Relaxed structures: Hf4CrN5

One point defect at a time was put into Hf4CrN5: N vacancy (site 1 of 3); Cr vacancy. The perfect cell has 40 atoms. Its lattice was held, and the atoms relaxed.

Hf4CrN5 (R-3m), spin-polarized, relaxed in r2SCAN:
{"group": "R-3m", "cell": {"a": 3.168, "c": 38.102}, "sites": [["Cr", "3a", 0, 0, 0], ["Hf", "6c", 0, 0, 0.2011], ["Hf", "6c", 0, 0, 0.3965], ["N", "3b", 0, 0, 0.5], ["N", "6c", 0, 0, 0.097], ["N", "6c", 0, 0, 0.3039]]}

A neutral N vacancy (site 1 of 3) in Hf4CrN5 (R-3m), 40-atom cell, spin-polarized, relaxed in r2SCAN:
{"group": "R-3m", "cell": {"a": 6.335, "c": 38.102}, "sites": [["Cr", "3a", 0, 0, 0], ["Cr", "9e", 0, 0.5, 0], ["Hf", "6c", 0, 0, 0.2008], ["Hf", "6c", 0, 0, 0.3965], ["Hf", "18h", 0.001, 0.5005, 0.3965], ["Hf", "18h", 0.0022, 0.5011, 0.7986], ["N", "6c", 0, 0, 0.0973], ["N", "6c", 0, 0, 0.3039], ["N", "9d", 0, 0.5, 0.5], ["N", "18h", 0.0001, 0.5001, 0.3039], ["N", "18h", 0.0028, 0.5014, 0.9034]]}

A neutral N vacancy (site 1 of 3) in Hf4CrN5 (R-3m), 40-atom cell, spin-polarized, relaxed in PBEsol:
{"group": "R-3m", "cell": {"a": 6.314, "c": 37.485}, "sites": [["Cr", "3b", 0, 0, 0.5], ["Cr", "9d", 0, 0.5, 0.5], ["Hf", "6c", 0, 0, 0.1053], ["Hf", "6c", 0, 0, 0.2991], ["Hf", "18h", 0.0007, 0.5003, 0.8949], ["Hf", "18h", 0.0043, 0.5021, 0.2983], ["N", "6c", 0, 0, 0.195], ["N", "6c", 0, 0, 0.4033], ["N", "9e", 0, 0.5, 0], ["N", "18h", 0.0003, 0.5001, 0.805], ["N", "18h", 0.0014, 0.5007, 0.4039]]}

A neutral Cr vacancy in Hf4CrN5 (R-3m), 40-atom cell, spin-polarized, relaxed in r2SCAN:
{"group": "R-3m", "cell": {"a": 6.335, "c": 38.102}, "sites": [["Cr", "9e", 0, 0.5, 0], ["Hf", "6c", 0, 0, 0.2009], ["Hf", "6c", 0, 0, 0.3981], ["Hf", "18h", 0.0004, 0.5002, 0.7991], ["Hf", "18h", 0.0061, 0.503, 0.6059], ["N", "3b", 0, 0, 0.5], ["N", "6c", 0, 0, 0.0963], ["N", "6c", 0, 0, 0.3043], ["N", "9d", 0, 0.5, 0.5], ["N", "18h", 0.0065, 0.5033, 0.903], ["N", "18h", 0.0166, 0.5083, 0.3018]]}

A neutral Cr vacancy in Hf4CrN5 (R-3m), 40-atom cell, spin-polarized, relaxed in PBEsol:
{"group": "R-3m", "cell": {"a": 6.314, "c": 37.485}, "sites": [["Cr", "9e", 0, 0.5, 0], ["Hf", "6c", 0, 0, 0.2011], ["Hf", "6c", 0, 0, 0.396], ["Hf", "18h", 0.0011, 0.5005, 0.799], ["Hf", "18h", 0.0051, 0.5026, 0.6076], ["N", "3b", 0, 0, 0.5], ["N", "6c", 0, 0, 0.0956], ["N", "6c", 0, 0, 0.3053], ["N", "9d", 0, 0.5, 0.5], ["N", "18h", 0.0046, 0.5023, 0.9035], ["N", "18h", 0.0125, 0.5062, 0.3034]]}
